Relaxed structures: Cmcm ZrSi2(010) on P63mc AlN(10-10)

7 cells of ZrSi2(010) on 6 of AlN(10-10), with [10-2] along [2-42-3]; the film is strained by +1.4% and −3.3% in the plane and +1.0% along its normal. The learned potential PET-MAD placed the film on the substrate, for up to three pairs of terminations. DFT then relaxed up to 6 Å on each side of the interface, with the rest of the substrate held and the rest of the film rigid, and the same atoms of each slab alone.

The strained slab of Cmcm ZrSi2(010) alone (56 Si and 28 Zr atoms), relaxed in r2SCAN+rVV10:
84
Lattice="6.2031 4.9718 0 -6.2031 9.9436 0 0 0 25.6" pbc="T T F"
Si -0.459 1.802 6.484
Si 3.086 2.512 6.484
Si 0.875 3.93 6.475
Si 4.419 4.64 6.475
Si -1.345 5.353 6.484
Si 2.2 6.063 6.484
Si -3.556 6.771 6.475
Si -0.011 7.481 6.475
Si 3.533 8.191 6.475
Si -2.231 8.904 6.484
Si 1.313 9.615 6.484
Si -4.442 10.322 6.475
Si -0.898 11.032 6.475
Si 0.427 13.166 6.484
Zr -0.014 0.025 8.734
Zr -0.9 3.577 8.734
Zr 2.645 4.287 8.734
Zr -1.786 7.128 8.734
Zr 1.759 7.838 8.734
Zr -2.672 10.679 8.734
Zr 0.873 11.389 8.734
Si 1.316 2.156 9.463
Si -3.115 4.997 9.463
Si 0.43 5.707 9.463
Si 3.974 6.418 9.463
Si -4.001 8.548 9.463
Si -0.457 9.259 9.463
Si -1.343 12.81 9.463
Si -0.457 1.801 11.022
Si 3.088 2.511 11.022
Si -1.343 5.352 11.022
Si 2.202 6.062 11.022
Si -2.229 8.903 11.022
Si 1.316 9.613 11.022
Si 0.43 13.165 11.022
Zr 0.872 3.932 11.841
Zr 4.417 4.642 11.841
Zr -3.559 6.773 11.841
Zr -0.014 7.483 11.841
Zr 3.531 8.193 11.841
Zr -4.445 10.324 11.841
Zr -0.9 11.034 11.841
Si -0.015 0.027 13.994
Si 1.315 2.156 13.987
Si -0.901 3.578 13.994
Si 2.644 4.288 13.994
Si -3.115 4.997 13.987
Si 0.429 5.707 13.987
Si 3.974 6.418 13.987
Si -1.787 7.129 13.994
Si 1.758 7.839 13.994
Si -4.002 8.549 13.987
Si -0.457 9.259 13.987
Si -2.673 10.68 13.994
Si 0.872 11.391 13.994
Si -1.343 12.81 13.987
Zr -0.457 1.801 16.112
Zr 3.088 2.511 16.112
Zr -1.343 5.353 16.112
Zr 2.201 6.063 16.112
Zr -2.229 8.904 16.112
Zr 1.315 9.614 16.112
Zr 0.429 13.165 16.112
Si 0.872 3.933 17.043
Si 4.417 4.644 17.043
Si -3.559 6.774 17.043
Si -0.014 7.485 17.043
Si 3.531 8.195 17.043
Si -4.445 10.326 17.043
Si -0.9 11.036 17.043
Si -0.014 0.025 18.73
Si -0.9 3.576 18.73
Si 2.645 4.286 18.73
Si -1.786 7.127 18.73
Si 1.759 7.838 18.73
Si -2.672 10.679 18.73
Si 0.872 11.389 18.73
Zr 1.313 2.158 19.088
Zr -3.118 4.999 19.088
Zr 0.427 5.709 19.088
Zr 3.972 6.42 19.088
Zr -4.004 8.55 19.088
Zr -0.459 9.261 19.088
Zr -1.345 12.812 19.088
